Relaxed crystal structures

Ba2ZnAlSi2 (Pmm2), relaxed in r2SCAN:
{"group": "Pmm2", "cell": {"a": 5.075, "b": 4.322, "c": 7.473}, "sites": [["Ba", "1a", 0, 0, 0], ["Ba", "1b", 0, 0.5, 0.5055], ["Al", "1c", 0.5, 0, 0.3386], ["Zn", "1d", 0.5, 0.5, 0.8326], ["Si", "1c", 0.5, 0, 0.6734], ["Si", "1d", 0.5, 0.5, 0.1648]]}

Ba3ZnAl2Si3 (P-62m), relaxed in r2SCAN:
{"group": "P-62m", "cell": {"a": 7.472, "c": 5.131}, "sites": [["Ba", "3f", 0.6685, 0, 0], ["Zn", "1b", 0, 0, 0.5], ["Al", "2d", "1/3", "2/3", 0.5], ["Si", "3g", 0.3314, 0, 0.5]]}

KBa2Al3Si3 (P-62m), relaxed in r2SCAN:
{"group": "P-62m", "cell": {"a": 7.418, "c": 5.27}, "sites": [["K", "1a", 0, 0, 0], ["Ba", "2c", "1/3", "2/3", 0], ["Al", "3g", 0.3294, 0, 0.5], ["Si", "3g", 0.6618, 0, 0.5]]}

Ba2CdAlSi2 (Pmm2), relaxed in r2SCAN:
{"group": "Pmm2", "cell": {"a": 5.071, "b": 4.45, "c": 7.719}, "sites": [["Ba", "1a", 0, 0, 0], ["Ba", "1b", 0, 0.5, 0.4966], ["Al", "1c", 0.5, 0, 0.3356], ["Cd", "1d", 0.5, 0.5, 0.8309], ["Si", "1c", 0.5, 0, 0.6568], ["Si", "1d", 0.5, 0.5, 0.1748]]}
